Relaxed structures: RbAgBr2

In RbAgBr2, every Br atom was replaced by Cl or I. Each began in the structure of RbAgBr2, and the atoms and the lattice relaxed within its symmetry.

RbAgBr2 (P-3m1), unstable to distortion according to a learned potential, relaxed in PBEsol (Quantum ESPRESSO):
{"group": "P-3m1", "cell": {"a": 4.296, "c": 7.463}, "sites": [["Ag", "1b", 0, 0, 0.5], ["Br", "2d", "1/3", "2/3", 0.6975], ["Rb", "1a", 0, 0, 0]]}

RbAgCl2 (P-3m1), unstable to distortion according to a learned potential, relaxed in PBEsol (Quantum ESPRESSO):
{"group": "P-3m1", "cell": {"a": 4.119, "c": 7.137}, "sites": [["Ag", "1b", 0, 0, 0.5], ["Cl", "2d", "1/3", "2/3", 0.6995], ["Rb", "1a", 0, 0, 0]]}

RbAgI2 (P-3m1), unstable to distortion according to a learned potential, relaxed in PBEsol (Quantum ESPRESSO):
{"group": "P-3m1", "cell": {"a": 4.523, "c": 8.003}, "sites": [["Ag", "1b", 0, 0, 0.5], ["I", "2d", "1/3", "2/3", 0.6956], ["Rb", "1a", 0, 0, 0]]}

RbAgI2 (P-3m1), held on the lattice of RbAgBr2, relaxed in PBEsol (Quantum ESPRESSO):
{"group": "P-3m1", "cell": {"a": 4.296, "c": 7.462}, "sites": [["Ag", "1b", 0, 0, 0.5], ["I", "2d", "1/3", "2/3", 0.7031], ["Rb", "1a", 0, 0, 0]]}

RbAgI2 (P-3m1), held on the lattice of RbAgBr2, relaxed in PBE (VASP):
{"group": "P-3m1", "cell": {"a": 4.427, "c": 7.647}, "sites": [["Ag", "1b", 0, 0, 0.5], ["I", "2d", "1/3", "2/3", 0.7032], ["Rb", "1a", 0, 0, 0]]}
